Relaxed surfaces of Pd12Cu4S4Se3 (I-43m)

Miller indices refer to the conventional cell with roughly a = 9.0 Å. A slab's termination, or an adsorbate's site, needn't be the most stable one. Unless it was free, the lattice is the bulk crystal's, which may come from another functional.

A (110) slab (8 Cu, 24 Pd, 8 S and 6 Se atoms), relaxed in RPBE with the first 20 atoms held:
46
Lattice="7.9168 0 0 -2.6389 7.464 0 0 0 25.6786" pbc="T T F"
Se 5.278 1.866 10.372
Se 0 5.598 10.372
Pd 4.824 4.173 10.963
Pd 2.326 5.939 10.963
Pd 2.185 3.09 11.311
S 4.52 6.393 11.748
Cu 0.645 0.913 12.023
Pd 3.859 0.883 12.075
Pd -0.454 3.933 12.075
S 2.273 0 13.604
Cu 5.981 0 13.604
S -0.758 2.143 13.604
Pd 4.965 3.05 13.604
Se 2.639 3.732 13.604
Cu -1.994 5.638 13.604
Pd 1.22 5.698 13.604
Pd 3.859 0.883 15.133
Pd -0.454 3.933 15.133
Cu 0.645 0.913 15.185
S 4.52 6.393 15.46
S 5.348 3.821 6.762
S 1.819 6.316 6.762
Se 5.2 7.354 6.949
Pd 6.562 1.896 7.233
Cu 3.784 5.351 7.202
Pd -0.399 6.819 7.233
Cu 4.028 3.048 8.418
Cu 1.531 4.813 8.418
Pd 4.801 0.314 8.575
Pd -1.305 4.631 8.575
S 1.868 2.642 9.031
Pd 4.845 6.851 9.358
Pd 2.188 0.435 9.808
Pd -0.319 2.207 9.808
Pd 2.14 3.027 15.874
Pd 4.763 4.128 16.078
Pd 2.304 5.866 16.078
Se 5.265 1.887 17.024
Se 0.024 5.592 17.024
Pd 2.092 0.44 17.439
Pd -0.282 2.119 17.439
Pd 4.762 6.734 17.713
S 1.858 2.628 18.223
Cu 3.18 4.497 18.15
Pd 6.281 4.356 18.279
Pd 2.013 7.374 18.279

A (110) slab (8 Cu, 24 Pd, 8 S and 6 Se atoms), relaxed in RPBE with the first 30 atoms held:
46
Lattice="7.9168 0 0 -2.6389 7.464 0 0 0 25.6786" pbc="T T F"
S 5.348 3.821 5.512
S 1.819 6.316 5.512
Se 5.2 7.354 5.699
Pd 6.562 1.896 5.983
Cu 3.784 5.351 5.952
Pd -0.399 6.819 5.983
Cu 4.028 3.048 7.168
Cu 1.531 4.813 7.168
Pd 4.801 0.314 7.325
Pd -1.305 4.631 7.325
S 1.868 2.642 7.781
Pd 4.845 6.851 8.108
Pd 2.188 0.435 8.558
Pd -0.319 2.207 8.558
Se 5.278 1.866 9.122
Se 0 5.598 9.122
Pd 4.824 4.173 9.713
Pd 2.326 5.939 9.713
Pd 2.185 3.09 10.061
S 4.52 6.393 10.498
Cu 0.645 0.913 10.773
Pd 3.859 0.883 10.825
Pd -0.454 3.933 10.825
S 2.273 0 12.354
Cu 5.981 0 12.354
S -0.758 2.143 12.354
Pd 4.965 3.05 12.354
Se 2.639 3.732 12.354
Cu -1.994 5.638 12.354
Pd 1.22 5.698 12.354
Cu 0.595 0.841 13.943
Pd 3.883 0.918 14.018
Pd -0.429 3.967 14.018
S 4.49 6.35 14.146
Pd 2.121 3 14.621
Pd 4.746 4.099 14.813
Pd 2.283 5.841 14.813
Se 5.25 1.912 15.919
Se 0.052 5.587 15.919
Pd 2.064 0.431 16.229
Pd -0.282 2.09 16.229
Pd 4.746 6.711 16.403
Cu 3.183 4.501 16.902
S 1.862 2.634 16.968
Pd 6.224 4.303 17.039
Pd 1.982 7.302 17.039

A (110) slab with H added as an adsorbate (8 Cu, 1 H, 24 Pd, 8 S and 6 Se atoms), relaxed in RPBE with the first 30 atoms held:
47
Lattice="7.9168 0 0 -2.6389 7.464 0 0 0 25.6786" pbc="T T F"
S 5.348 3.821 5.512
S 1.819 6.316 5.512
Se 5.2 7.354 5.699
Pd 6.562 1.896 5.983
Cu 3.784 5.351 5.952
Pd -0.399 6.819 5.983
Cu 4.028 3.048 7.168
Cu 1.531 4.813 7.168
Pd 4.801 0.314 7.325
Pd -1.305 4.631 7.325
S 1.868 2.642 7.781
Pd 4.845 6.851 8.108
Pd 2.188 0.435 8.558
Pd -0.319 2.207 8.558
Se 5.278 1.866 9.122
Se 0 5.598 9.122
Pd 4.824 4.173 9.713
Pd 2.326 5.939 9.713
Pd 2.185 3.09 10.061
S 4.52 6.393 10.498
Cu 0.645 0.913 10.773
Pd 3.859 0.883 10.825
Pd -0.454 3.933 10.825
S 2.273 0 12.354
Cu 5.981 0 12.354
S -0.758 2.143 12.354
Pd 4.965 3.05 12.354
Se 2.639 3.732 12.354
Cu -1.994 5.638 12.354
Pd 1.22 5.698 12.354
Cu 0.523 0.824 13.964
Pd 3.844 0.916 14.011
Pd -0.474 3.958 14.004
S 4.526 6.295 14.132
Pd 2.086 3.013 14.608
Pd 2.276 5.866 14.799
Pd 4.695 4.024 14.91
Se 0.015 5.632 15.832
Se 5.171 1.825 15.945
Pd 2.018 0.449 16.199
Pd -0.358 2.09 16.218
Pd 4.627 6.673 16.479
S 1.792 2.652 16.944
Cu 2.981 4.587 17.045
Pd 6.293 4.369 17.052
Pd 1.893 7.174 17.158
H 3.402 6.174 17.717
